Relaxed structures from a DFT study of an O vacancy in amorphous In-Zn oxide (In:Zn = 1:3)

They can include metastable forms and reference structures, such as a clean host or a free molecule. Learned potentials proposed many of the starting structures, and made any amorphous part.

A periodic cell (In18O80Zn54, charge +2), relaxed in r2SCAN:
152
Lattice="12.3941 0 0 0 12.3941 0 0 0 12.3941" pbc="T T T"
O 2.729 6.83 0.003
Zn 8.091 9.862 0.019
O 7.772 11.786 0.305
Zn 9.221 0.66 0.409
Zn 10.484 7.462 0.404
Zn 1.305 8.349 0.426
O 10.021 9.355 0.374
Zn 1.24 11.969 0.517
O 8.854 2.779 0.644
Zn 8.926 4.805 0.693
O 0.737 4.687 0.912
O 0.556 1.371 1.085
O 5.885 1.798 1.069
O 6.956 5.035 1.185
O 4.545 11.374 1.214
O 7.07 9.037 1.427
Zn 6.238 12.26 1.412
In 6.548 7.068 1.519
O 12.145 7.745 1.507
O 3.349 4.091 1.71
O 10.091 5.935 1.657
O 0.173 11.063 1.74
Zn 7.135 3.122 1.911
Zn 3.015 6.812 1.943
Zn 4.26 2.268 1.962
O 2.445 8.794 1.998
In 1.347 3.019 2.127
O 10.062 0.807 2.225
In 11.277 9.565 2.25
Zn 3.844 10.031 2.247
Zn 10.184 2.741 2.311
Zn 11.911 0.343 2.534
In 12.191 5.783 2.455
O 4.824 6.758 2.732
O 11.866 3.476 2.995
Zn 4.723 4.833 3.057
Zn 8.006 9.196 3.064
O 7.011 0.08 3.19
O 2.73 1.817 3.211
O 5.631 3.123 3.339
O 8.722 3.616 3.287
O 1.692 6.291 3.342
O 7.811 7.176 3.363
O 9.645 10.263 3.365
Zn 8.916 12.186 3.375
In 9.153 5.638 3.635
Zn 1.613 8.334 3.74
O 4.619 9.837 3.993
O 12.233 9.005 4.139
Zn 6.008 11.127 4.236
Zn 6.252 1.582 4.275
O 11.124 5.767 4.33
O 12.381 0.252 4.398
Zn 4.806 7.872 4.39
Zn 1.963 0.561 4.73
Zn 3.403 2.99 4.694
O 7.377 9.834 4.819
Zn 11.92 3.943 4.928
O 4.24 4.719 5.003
Zn 0.177 10.705 5.013
Zn 8.807 3.19 5.215
O 2.945 8.01 5.168
O 9.176 0.03 5.349
O 1.475 3.869 5.292
Zn 11.418 7.522 5.261
In 2.32 5.86 5.384
Zn 7.694 7.28 5.37
O 5.755 0.169 5.538
O 2.035 11.111 5.509
O 7.99 5.233 5.65
In 9.337 10.172 5.595
O 9.571 7.961 5.734
Zn 3.51 9.881 5.701
O 7.165 2.494 5.812
Zn 6.029 4.157 5.787
O 10.589 2.864 5.885
O 3.195 1.549 5.983
O 5.909 7.644 6.007
In 11.062 0.703 6.131
Zn 7.575 0.49 6.336
O 0.527 6.849 6.283
O 11.169 10.827 6.426
Zn 6.442 9.524 6.589
O 0.622 0.894 7.019
In 1.701 2.663 7.067
O 4.84 10.458 7.088
In 4.631 0.359 7.28
O 3.095 6.183 7.36
O 8.209 9.584 7.399
Zn 1.72 11.473 7.414
Zn 4.986 6.682 7.466
Zn 1.789 7.844 7.463
O 5.939 4.94 7.66
In 8.055 5.124 7.806
Zn 11.907 6.13 7.809
Zn 9.307 8.008 7.755
Zn 10.458 3.265 7.873
O 0.264 4.014 7.971
O 2.381 9.51 8.114
O 7.377 12.228 8.111
O 10.213 5.276 8.206
O 10.589 1.271 8.28
O 5.472 1.941 8.324
Zn 11.258 10.073 8.255
O 11.066 8.154 8.493
O 8.519 3.246 8.642
O 3.064 12.312 8.604
Zn 7.313 1.668 8.739
O 2.924 3.184 8.696
Zn 4.285 9.556 8.698
Zn 12.332 0.596 8.872
O 0.362 11.13 8.883
In 2.164 5.191 8.997
O 0.999 6.9 9.05
O 8.146 6.956 8.958
Zn 8.169 10.673 8.968
In 4.945 3.758 9.124
O 5.176 7.847 9.052
Zn 0.044 3.285 9.729
O 10.022 10.73 9.655
Zn 9.859 0.281 9.809
Zn 9.681 6.134 9.96
Zn 6.907 8.078 10.012
Zn 12.131 7.829 10.136
In 1.806 10.258 10.081
In 2.884 1.234 10.219
O 0.775 1.571 10.269
O 3.927 5.341 10.316
O 8.224 1.1 10.502
O 7.28 9.917 10.575
O 6.351 3.49 10.71
O 1.166 4.552 10.719
O 3.726 9.509 10.71
O 5.109 0.242 10.837
In 8.779 3.094 10.812
In 4.16 7.401 10.921
Zn 6.908 12 10.917
O 10.972 3.244 11.084
O 8.569 5.142 11.208
O 11.084 6.559 11.21
O 0.372 9.282 11.322
Zn 10.952 10.489 11.414
O 2.316 11.836 11.423
Zn 5.416 2.031 11.626
O 3.51 2.605 11.634
Zn 6.572 5.186 11.555
O 10.752 0.085 11.651
O 6.099 7.065 11.722
Zn 11.921 1.63 11.845
Zn 11.943 4.902 11.775
Zn 4.209 11.163 11.752
In 2.748 4.567 12.08

A periodic cell (In18O80Zn54, charge +2), relaxed in HSE06:
152
Lattice="12.3941 0 0 0 12.3941 0 0 0 12.3941" pbc="T T T"
O 2.751 6.827 0.002
Zn 8.083 9.861 0.035
O 7.762 11.781 0.313
Zn 9.212 0.663 0.391
Zn 10.506 7.466 0.397
Zn 1.308 8.335 0.425
O 10.027 9.357 0.381
Zn 1.249 11.971 0.537
O 8.867 2.799 0.645
Zn 8.925 4.815 0.685
O 0.742 4.692 0.91
O 0.565 1.371 1.075
O 5.867 1.807 1.074
O 6.962 5.045 1.173
O 4.546 11.359 1.225
O 7.085 9.004 1.437
Zn 6.232 12.272 1.418
In 6.544 7.057 1.52
O 12.148 7.748 1.519
O 10.102 5.934 1.647
O 3.349 4.071 1.673
O 0.157 11.061 1.737
Zn 7.13 3.135 1.901
Zn 3.018 6.819 1.944
Zn 4.267 2.271 2.009
O 2.45 8.794 1.994
In 1.34 3.021 2.1
O 10.047 0.804 2.221
In 11.275 9.566 2.25
Zn 10.173 2.736 2.314
Zn 3.852 10.024 2.27
In 12.198 5.782 2.447
Zn 11.896 0.341 2.526
O 4.829 6.752 2.727
O 11.875 3.476 2.975
Zn 4.711 4.827 3.059
Zn 8.016 9.167 3.078
O 7.002 0.086 3.2
O 2.702 1.842 3.213
O 5.637 3.125 3.343
O 8.724 3.633 3.29
O 1.692 6.281 3.339
O 7.814 7.147 3.364
O 9.647 10.248 3.369
Zn 8.912 12.177 3.384
In 9.168 5.638 3.611
Zn 1.603 8.327 3.726
O 4.627 9.841 4.007
O 12.23 9.01 4.13
Zn 6.274 1.587 4.294
O 11.122 5.768 4.304
Zn 6.017 11.136 4.262
O 12.356 0.251 4.396
Zn 4.8 7.869 4.395
Zn 3.341 3.012 4.703
Zn 1.919 0.567 4.766
O 7.379 9.835 4.818
Zn 11.907 3.932 4.906
O 4.223 4.72 4.998
Zn 0.159 10.709 5.014
Zn 8.792 3.22 5.225
Zn 11.413 7.523 5.246
O 2.937 8.014 5.152
O 1.46 3.892 5.316
O 9.171 0.016 5.356
In 2.313 5.876 5.386
Zn 7.698 7.25 5.37
O 2.019 11.105 5.523
O 5.768 0.175 5.573
In 9.327 10.167 5.599
O 7.99 5.224 5.675
O 9.568 7.963 5.725
Zn 3.506 9.888 5.694
O 7.159 2.499 5.828
Zn 6.017 4.161 5.805
O 10.579 2.849 5.864
O 3.168 1.563 5.985
O 5.913 7.628 6.002
In 11.045 0.699 6.137
O 0.518 6.842 6.27
Zn 7.584 0.493 6.374
O 11.153 10.827 6.424
Zn 6.433 9.504 6.58
O 0.618 0.897 6.996
In 1.663 2.677 7.069
O 4.837 10.458 7.088
In 4.59 0.396 7.251
O 3.093 6.224 7.348
O 8.202 9.568 7.391
Zn 1.716 11.459 7.429
Zn 4.996 6.676 7.479
Zn 1.766 7.845 7.459
O 5.931 4.923 7.682
Zn 9.315 7.988 7.745
In 8.043 5.107 7.825
Zn 11.915 6.085 7.793
Zn 10.491 3.272 7.858
O 0.173 3.954 7.968
O 2.365 9.5 8.139
O 10.189 5.305 8.183
O 7.527 12.275 8.169
O 10.609 1.263 8.278
Zn 11.254 10.095 8.259
O 5.449 1.913 8.358
O 11.064 8.18 8.486
O 2.917 3.285 8.604
O 3.066 12.328 8.59
O 8.542 3.251 8.658
Zn 4.27 9.553 8.693
Zn 7.297 1.697 8.789
Zn 12.347 0.601 8.862
O 8.136 6.949 8.95
O 0.372 11.133 8.899
In 2.206 5.239 9.002
O 0.97 6.871 9.024
Zn 8.186 10.632 8.968
In 4.921 3.739 9.139
O 5.172 7.855 9.06
O 10.027 10.737 9.664
Zn 9.817 0.285 9.776
Zn 0.125 3.278 9.756
Zn 9.683 6.133 9.945
Zn 6.907 8.074 10.009
Zn 12.117 7.826 10.112
In 1.795 10.237 10.095
In 2.914 1.163 10.246
O 0.82 1.552 10.265
O 3.939 5.368 10.315
O 8.232 1.128 10.561
O 7.283 9.914 10.579
O 6.348 3.496 10.686
O 1.199 4.584 10.713
O 3.711 9.493 10.718
In 8.834 3.102 10.813
O 5.106 0.225 10.866
In 4.18 7.41 10.935
Zn 6.916 11.995 10.918
O 11.007 3.25 11.082
O 8.583 5.133 11.197
O 11.083 6.561 11.201
O 0.379 9.257 11.314
Zn 10.933 10.505 11.417
O 2.316 11.805 11.435
O 3.546 2.65 11.498
Zn 6.591 5.182 11.54
O 10.748 0.096 11.638
Zn 5.431 2.036 11.626
O 6.102 7.062 11.727
Zn 11.931 1.616 11.823
Zn 11.963 4.914 11.762
Zn 4.213 11.131 11.768
In 2.771 4.574 12.063

A periodic cell (In18O80Zn54, charge +2), relaxed in r2SCAN:
152
Lattice="12.3941 0 0 0 12.3941 0 0 0 12.3941" pbc="T T T"
O 2.749 6.788 0.034
Zn 8.023 9.931 0.055
Zn 9.205 0.65 0.287
Zn 10.495 7.432 0.403
Zn 1.342 8.311 0.447
O 10.042 9.313 0.38
Zn 1.254 11.918 0.543
O 8.861 2.825 0.688
Zn 8.933 4.801 0.651
O 0.77 4.65 0.913
O 8.063 11.642 0.955
O 0.585 1.331 1.095
O 5.9 1.78 1.2
O 6.955 4.987 1.237
O 4.609 11.337 1.207
O 6.975 9.002 1.428
Zn 6.291 12.228 1.417
In 6.544 7.025 1.527
O 12.177 7.692 1.505
O 10.107 5.893 1.651
O 3.391 4.033 1.762
O 0.237 11.031 1.82
Zn 7.192 3.085 1.997
Zn 3.038 6.782 1.977
O 2.495 8.768 2.015
In 1.382 2.972 2.12
O 10.109 0.814 2.202
Zn 4.321 2.205 2.171
In 11.308 9.529 2.205
Zn 10.21 2.723 2.278
Zn 3.914 9.997 2.254
In 12.206 5.741 2.458
Zn 11.909 0.314 2.558
O 4.84 6.723 2.767
O 11.902 3.47 2.99
Zn 7.988 9.174 3.003
Zn 8.803 12.02 2.969
Zn 4.752 4.786 3.06
O 6.935 0.094 3.307
O 2.738 1.794 3.284
O 8.755 3.559 3.341
O 7.858 7.156 3.331
O 9.653 10.191 3.309
O 1.694 6.268 3.359
O 5.708 3.093 3.535
In 9.163 5.593 3.625
Zn 1.62 8.316 3.737
O 4.628 9.828 4.042
O 12.233 8.98 4.133
O 11.129 5.741 4.34
Zn 6.03 11.089 4.28
O 0.014 0.227 4.421
Zn 4.796 7.843 4.408
Zn 6.422 1.533 4.502
Zn 1.974 0.538 4.739
Zn 3.405 3.014 4.75
O 7.409 9.75 4.82
Zn 11.951 3.908 4.921
O 4.229 4.759 5.003
Zn 0.234 10.679 4.992
Zn 8.88 3.084 5.211
O 2.943 7.994 5.183
O 1.499 3.833 5.34
Zn 7.708 7.325 5.313
Zn 11.431 7.492 5.257
In 2.312 5.848 5.4
O 9.186 12.325 5.367
In 9.453 10.121 5.469
O 2.078 11.103 5.542
O 7.972 5.288 5.607
Zn 6.076 4.295 5.667
O 5.961 0.066 5.775
O 9.587 7.968 5.781
Zn 3.515 9.836 5.757
O 10.641 2.819 5.895
O 3.24 1.526 6.001
O 7.207 2.615 5.964
O 5.912 7.583 6.024
In 11.063 0.64 6.143
O 0.536 6.844 6.299
O 11.237 10.763 6.423
Zn 6.448 9.424 6.593
Zn 7.713 12.11 6.554
O 0.622 0.84 7.059
In 1.696 2.601 7.107
O 4.876 10.405 7.14
In 4.543 0.328 7.264
O 3.097 6.147 7.376
O 8.199 9.784 7.393
Zn 1.688 11.437 7.444
Zn 4.996 6.597 7.492
Zn 1.813 7.813 7.492
O 5.978 4.859 7.668
In 8.109 5.17 7.742
Zn 7.412 1.998 7.814
Zn 11.891 6.204 7.836
Zn 9.284 8.131 7.772
Zn 10.565 3.272 7.877
O 0.281 3.943 8.009
O 2.408 9.48 8.13
O 10.251 5.268 8.19
O 10.585 1.261 8.287
Zn 11.273 10.053 8.265
O 7.748 12.385 8.437
O 5.597 1.749 8.462
O 11.055 8.129 8.523
O 8.567 3.288 8.615
O 3.05 12.288 8.625
O 2.996 3.133 8.677
Zn 4.313 9.475 8.726
Zn 12.28 0.541 8.933
O 8.177 6.965 8.899
O 0.375 11.088 8.923
In 2.17 5.138 9.003
In 4.987 3.683 9.142
O 1.011 6.873 9.07
O 5.19 7.758 9.069
Zn 8.153 10.479 9.211
Zn 9.692 0.255 9.732
O 10.039 10.696 9.657
Zn 0.054 3.234 9.78
Zn 6.582 0.53 9.931
Zn 9.684 6.108 9.945
Zn 6.916 7.894 10.097
In 1.83 10.215 10.111
Zn 12.143 7.8 10.172
In 2.882 1.168 10.294
O 0.788 1.521 10.293
O 3.931 5.284 10.322
O 1.168 4.531 10.724
O 3.766 9.464 10.716
O 7.31 9.661 10.68
In 8.735 3.056 10.784
O 6.319 3.404 10.764
O 4.983 0.335 10.892
O 8.271 1.051 10.85
In 4.154 7.343 10.929
O 10.959 3.212 11.101
O 8.526 5.115 11.163
O 11.078 6.511 11.211
O 0.413 9.229 11.348
Zn 10.917 10.475 11.422
O 2.35 11.764 11.467
O 10.793 0.04 11.603
Zn 6.538 5.091 11.615
O 3.433 2.604 11.687
Zn 4.297 11.106 11.747
Zn 5.306 2.089 11.829
Zn 11.94 4.858 11.788
O 6.062 6.954 11.757
Zn 11.91 1.581 11.869
In 2.736 4.556 12.113

A periodic cell (In18O80Zn54, charge +2), relaxed in r2SCAN:
152
Lattice="12.3941 0 0 0 12.3941 0 0 0 12.3941" pbc="T T T"
O 2.742 6.833 0.04
Zn 8.082 9.809 0.071
Zn 9.444 0.432 0.308
O 10.028 9.34 0.34
Zn 0.823 11.919 0.314
Zn 10.497 7.462 0.41
O 7.835 11.712 0.437
Zn 1.322 8.358 0.451
O 8.855 2.906 0.712
Zn 8.921 4.865 0.671
O 0.775 4.715 0.914
O 0.548 1.436 1.078
O 5.877 1.792 1.119
O 6.926 5.028 1.226
O 4.586 11.389 1.301
O 12.154 7.752 1.516
O 7.03 9.009 1.464
Zn 6.288 12.262 1.471
In 6.522 7.047 1.555
O 3.393 3.998 1.662
O 10.076 5.966 1.675
Zn 7.167 3.1 1.939
O 0.297 11.032 1.92
Zn 3.015 6.819 1.979
O 2.461 8.786 2.029
Zn 4.301 2.184 2.106
In 1.352 3.029 2.134
O 10.086 0.791 2.18
In 11.286 9.595 2.222
Zn 10.159 2.739 2.279
Zn 3.808 10.065 2.298
Zn 11.956 0.367 2.52
In 12.181 5.788 2.455
O 4.812 6.723 2.777
O 11.849 3.51 2.968
Zn 4.75 4.783 3.049
Zn 7.985 9.176 3.083
O 7.012 0.131 3.276
O 2.726 1.83 3.261
O 9.626 10.247 3.333
Zn 8.923 12.192 3.327
O 5.662 3.076 3.434
O 8.71 3.577 3.373
O 1.68 6.285 3.356
O 7.803 7.159 3.398
In 9.136 5.606 3.629
Zn 1.579 8.344 3.745
O 4.62 9.85 4.043
O 12.197 9.002 4.151
Zn 6.005 11.138 4.232
O 11.1 5.778 4.332
O 12.389 0.286 4.402
Zn 4.782 7.864 4.417
Zn 6.347 1.605 4.467
Zn 1.97 0.556 4.713
Zn 3.4 3.01 4.738
O 7.387 9.854 4.835
Zn 11.901 3.955 4.897
O 4.232 4.741 5.008
Zn 0.193 10.721 4.966
O 2.921 8.028 5.168
O 9.207 0 5.318
Zn 8.764 3.198 5.293
O 1.461 3.878 5.286
Zn 11.404 7.517 5.258
In 2.31 5.875 5.394
Zn 7.685 7.251 5.392
In 9.402 10.131 5.54
O 2.042 11.119 5.518
O 5.866 0.12 5.68
O 7.934 5.242 5.71
Zn 3.501 9.874 5.748
O 9.556 7.96 5.772
O 10.58 2.881 5.854
Zn 5.989 4.254 5.857
O 3.192 1.537 5.987
O 7.137 2.567 6.049
O 5.896 7.62 6.039
In 11.088 0.729 6.098
O 0.514 6.862 6.287
Zn 7.656 0.045 6.415
O 11.195 10.831 6.412
Zn 6.427 9.485 6.573
O 0.635 0.872 7.047
In 1.639 2.672 7.052
O 4.857 10.465 7.129
In 4.525 0.366 7.27
O 3.091 6.246 7.356
O 8.197 9.684 7.389
Zn 1.667 11.47 7.42
Zn 4.988 6.662 7.541
Zn 1.776 7.869 7.458
Zn 10.512 3.351 7.832
O 5.907 4.901 7.789
Zn 11.89 6.149 7.807
Zn 9.284 8.056 7.773
O 0.165 4.005 7.95
In 8.021 5.164 7.872
Zn 7.239 1.989 8.113
O 2.388 9.52 8.12
O 10.64 1.348 8.18
O 10.178 5.345 8.191
Zn 11.244 10.101 8.248
O 7.779 0.046 8.306
O 5.388 1.865 8.402
O 11.031 8.202 8.545
O 2.893 3.293 8.565
O 3.035 12.263 8.646
O 8.558 3.268 8.666
Zn 4.29 9.573 8.74
Zn 12.27 0.579 8.917
O 0.349 11.128 8.911
In 2.184 5.239 8.995
O 0.967 6.903 9.031
O 8.139 7.007 8.978
O 5.176 7.865 9.09
Zn 8.132 10.544 9.075
Zn 9.512 0.349 9.325
In 4.863 3.672 9.286
O 10.011 10.841 9.626
Zn 0.057 3.308 9.727
Zn 9.685 6.149 9.973
Zn 6.892 8.038 10.088
In 1.822 10.271 10.093
Zn 12.134 7.829 10.153
In 2.838 1.157 10.262
O 0.765 1.59 10.262
O 3.924 5.392 10.334
O 7.271 9.876 10.645
O 1.185 4.563 10.713
O 6.425 3.436 10.758
O 3.731 9.529 10.751
O 5.189 0.175 10.928
O 8.606 0.985 10.899
In 8.726 3.055 10.85
In 4.158 7.431 10.964
Zn 7.028 12.113 11.038
O 10.965 3.264 11.081
O 8.552 5.148 11.182
O 11.095 6.548 11.221
O 3.667 2.738 11.274
O 0.41 9.259 11.328
Zn 10.927 10.439 11.308
O 2.277 11.829 11.48
Zn 6.569 5.158 11.587
Zn 5.449 1.981 11.669
Zn 11.877 1.698 11.84
Zn 11.961 4.896 11.787
O 6.091 7.04 11.755
Zn 4.186 11.17 11.851
O 11.249 12.233 11.968
In 2.763 4.587 12.079

A periodic cell (In18O80Zn54, charge +2), relaxed in HSE06:
152
Lattice="12.3941 0 0 0 12.3941 0 0 0 12.3941" pbc="T T T"
O 2.761 6.829 0.04
Zn 8.078 9.816 0.077
Zn 9.425 0.445 0.313
Zn 0.81 11.923 0.324
Zn 10.522 7.468 0.404
O 10.034 9.342 0.351
O 7.82 11.717 0.425
Zn 1.324 8.345 0.451
O 8.862 2.908 0.708
Zn 8.927 4.863 0.656
O 0.773 4.712 0.914
O 0.549 1.437 1.076
O 5.862 1.801 1.116
O 6.943 5.043 1.211
O 4.599 11.36 1.298
O 12.157 7.752 1.532
O 7.06 8.979 1.47
Zn 6.281 12.277 1.471
O 3.384 4 1.644
In 6.525 7.04 1.556
O 10.094 5.956 1.656
Zn 7.16 3.113 1.924
O 0.275 11.029 1.922
Zn 3.02 6.821 1.982
O 2.463 8.78 2.025
Zn 4.295 2.205 2.119
In 1.346 3.028 2.116
O 10.071 0.792 2.192
In 11.286 9.59 2.23
Zn 10.15 2.736 2.291
Zn 3.814 10.055 2.311
Zn 11.942 0.366 2.519
In 12.194 5.784 2.451
O 4.823 6.72 2.771
O 11.86 3.51 2.96
Zn 4.742 4.784 3.066
Zn 8 9.151 3.098
O 7.006 0.132 3.277
O 2.703 1.854 3.262
O 9.634 10.232 3.344
Zn 8.92 12.179 3.344
O 5.663 3.082 3.426
O 8.713 3.601 3.37
O 1.684 6.273 3.357
O 7.813 7.133 3.399
In 9.159 5.611 3.592
Zn 1.574 8.331 3.734
O 4.625 9.847 4.048
O 12.2 9.004 4.15
Zn 6.009 11.141 4.248
O 11.101 5.779 4.308
O 12.371 0.288 4.406
Zn 4.78 7.861 4.423
Zn 6.347 1.607 4.466
Zn 1.941 0.567 4.746
Zn 3.35 3.025 4.748
O 7.393 9.86 4.835
Zn 11.896 3.944 4.887
O 4.223 4.738 5.014
Zn 0.183 10.724 4.974
O 2.918 8.026 5.157
Zn 8.752 3.238 5.297
O 1.454 3.897 5.317
Zn 11.404 7.515 5.251
O 9.205 12.378 5.331
In 2.309 5.886 5.403
Zn 7.695 7.219 5.391
In 9.399 10.123 5.548
O 2.031 11.118 5.534
O 5.857 0.125 5.688
O 7.936 5.229 5.739
Zn 3.497 9.88 5.735
O 10.569 2.87 5.843
O 9.557 7.961 5.766
Zn 5.979 4.246 5.884
O 3.179 1.547 5.996
O 7.134 2.56 6.046
O 5.909 7.61 6.033
In 11.079 0.727 6.1
O 0.508 6.844 6.279
Zn 7.65 0.047 6.419
O 11.183 10.834 6.41
Zn 6.428 9.473 6.57
O 0.636 0.889 7.031
In 1.632 2.686 7.067
O 4.85 10.454 7.122
In 4.519 0.383 7.261
O 3.094 6.285 7.353
O 8.201 9.671 7.383
Zn 1.676 11.473 7.437
Zn 4.998 6.667 7.546
Zn 1.749 7.867 7.459
Zn 10.504 3.334 7.828
O 5.909 4.901 7.807
Zn 11.923 6.051 7.788
Zn 9.303 8.039 7.768
In 8.017 5.159 7.887
O 0.122 3.966 7.953
Zn 7.227 1.994 8.12
O 2.367 9.51 8.148
O 10.647 1.33 8.177
O 10.165 5.352 8.177
O 7.766 0.05 8.31
Zn 11.243 10.135 8.256
O 5.373 1.872 8.395
O 2.907 3.391 8.499
O 11.025 8.246 8.554
O 3.05 12.28 8.64
O 8.557 3.269 8.67
Zn 4.271 9.566 8.732
Zn 12.291 0.594 8.905
O 0.362 11.14 8.925
In 2.233 5.29 9.013
O 0.94 6.872 9.01
O 8.138 7.001 8.972
O 5.172 7.87 9.101
Zn 8.159 10.538 9.061
Zn 9.496 0.365 9.324
In 4.851 3.665 9.287
O 10.012 10.869 9.636
Zn 0.124 3.308 9.746
Zn 9.693 6.141 9.96
Zn 12.118 7.823 10.127
Zn 6.894 8.047 10.078
In 1.806 10.249 10.105
In 2.868 1.096 10.301
O 0.808 1.581 10.257
O 3.942 5.404 10.352
O 7.282 9.887 10.635
O 6.415 3.445 10.746
O 1.214 4.591 10.712
In 8.737 3.057 10.847
O 3.714 9.511 10.757
O 5.167 0.179 10.945
O 8.586 1.003 10.896
In 4.178 7.438 10.98
Zn 7.015 12.099 11.026
O 10.985 3.264 11.069
O 3.659 2.74 11.226
O 8.562 5.133 11.167
O 11.094 6.546 11.216
O 0.41 9.236 11.322
Zn 10.915 10.453 11.319
O 2.269 11.797 11.49
Zn 6.584 5.165 11.575
Zn 5.444 1.997 11.667
Zn 11.893 1.694 11.822
Zn 11.972 4.899 11.775
O 6.097 7.047 11.758
Zn 4.187 11.143 11.857
O 11.238 12.247 11.977
In 2.775 4.59 12.075

A periodic cell (In18O80Zn54, charge +2), relaxed in r2SCAN:
152
Lattice="12.3941 0 0 0 12.3941 0 0 0 12.3941" pbc="T T T"
O 2.759 6.809 0.05
Zn 8.044 9.906 0.095
Zn 9.393 0.506 0.286
Zn 0.805 11.897 0.307
Zn 10.509 7.429 0.412
O 10.042 9.298 0.373
Zn 1.341 8.339 0.466
O 8.895 2.846 0.698
Zn 8.954 4.811 0.661
O 0.799 4.667 0.905
O 8.123 11.626 0.971
O 0.579 1.4 1.089
O 5.92 1.757 1.21
O 6.968 4.984 1.253
O 4.648 11.354 1.271
Zn 6.354 12.21 1.418
O 12.181 7.706 1.521
O 6.978 8.994 1.46
In 6.548 7.017 1.554
O 3.424 3.943 1.675
O 10.112 5.911 1.664
O 0.279 11.004 1.899
Zn 7.213 3.078 1.994
Zn 3.05 6.819 1.987
O 2.501 8.782 2.029
In 1.395 2.989 2.14
O 10.141 0.811 2.224
Zn 4.349 2.127 2.22
In 11.294 9.547 2.217
Zn 10.215 2.722 2.292
Zn 3.885 10.036 2.296
In 12.214 5.75 2.457
Zn 11.965 0.328 2.551
O 4.84 6.7 2.783
O 11.904 3.504 2.984
Zn 4.746 4.755 3.033
Zn 7.974 9.173 3.045
Zn 8.831 12.042 3.022
O 6.954 0.102 3.323
O 2.748 1.8 3.306
O 9.64 10.186 3.334
O 8.75 3.563 3.356
O 1.707 6.266 3.352
O 7.845 7.15 3.369
O 5.691 3.069 3.516
In 9.164 5.596 3.622
Zn 1.602 8.328 3.734
O 4.641 9.83 4.065
O 12.22 8.98 4.151
O 11.123 5.756 4.341
Zn 6.033 11.103 4.29
O 0.029 0.248 4.428
Zn 4.8 7.838 4.426
Zn 6.421 1.545 4.51
Zn 1.992 0.533 4.738
Zn 3.425 3.01 4.775
Zn 11.936 3.93 4.917
O 7.406 9.772 4.852
O 4.234 4.761 4.995
Zn 0.232 10.689 4.979
O 2.935 8.01 5.165
Zn 8.835 3.154 5.251
O 1.493 3.854 5.31
Zn 11.422 7.5 5.263
In 2.323 5.864 5.396
Zn 7.71 7.292 5.353
O 9.186 12.335 5.373
In 9.451 10.125 5.494
O 2.076 11.102 5.548
O 7.961 5.265 5.662
O 5.958 0.084 5.791
Zn 6.031 4.323 5.752
O 9.578 7.967 5.794
Zn 3.518 9.839 5.765
O 10.617 2.839 5.873
O 3.24 1.518 6.009
O 7.16 2.634 5.988
O 5.915 7.575 6.049
In 11.076 0.667 6.113
O 0.529 6.841 6.294
O 11.238 10.786 6.424
Zn 6.451 9.425 6.609
Zn 7.711 12.156 6.556
O 0.629 0.853 7.067
In 1.665 2.632 7.072
O 4.877 10.414 7.149
In 4.533 0.33 7.277
O 3.109 6.237 7.357
O 8.207 9.781 7.419
Zn 1.676 11.452 7.443
Zn 5.014 6.596 7.548
Zn 1.789 7.845 7.468
Zn 7.314 2.066 7.848
O 5.95 4.829 7.763
In 8.072 5.157 7.81
Zn 11.908 6.135 7.817
Zn 9.287 8.1 7.774
Zn 10.554 3.3 7.856
O 0.206 3.958 7.964
O 2.405 9.49 8.137
O 10.618 1.285 8.232
O 10.22 5.296 8.188
Zn 11.268 10.082 8.267
O 7.737 0.006 8.453
O 2.994 3.296 8.503
O 5.557 1.713 8.552
O 8.577 3.258 8.641
O 11.036 8.18 8.555
O 3.051 12.267 8.644
Zn 4.312 9.491 8.738
Zn 12.284 0.561 8.947
O 8.171 6.969 8.927
O 0.372 11.107 8.931
In 2.217 5.212 8.988
O 0.982 6.876 9.038
O 5.207 7.793 9.097
Zn 8.171 10.41 9.238
In 4.912 3.632 9.292
Zn 9.544 0.296 9.46
Zn 0.103 3.266 9.743
O 10.042 10.801 9.668
Zn 6.608 0.48 10
Zn 9.699 6.112 9.957
Zn 6.925 7.886 10.13
In 1.828 10.215 10.107
Zn 12.141 7.8 10.162
In 2.886 1.074 10.344
O 0.814 1.555 10.288
O 3.944 5.36 10.332
O 1.2 4.555 10.701
O 3.762 9.488 10.74
O 7.333 9.649 10.72
In 8.742 3.033 10.828
O 6.415 3.375 10.797
O 8.419 0.978 10.893
O 5.008 0.279 10.966
In 4.176 7.389 10.969
O 10.98 3.237 11.065
O 8.554 5.116 11.173
O 11.096 6.514 11.218
O 3.634 2.759 11.285
O 0.417 9.221 11.344
Zn 10.918 10.418 11.38
O 2.279 11.748 11.51
Zn 6.575 5.089 11.627
Zn 5.357 2.063 11.849
Zn 11.979 4.877 11.779
O 6.08 6.948 11.783
Zn 4.232 11.091 11.845
Zn 11.906 1.698 11.867
O 11.189 12.272 11.917
In 2.762 4.578 12.092
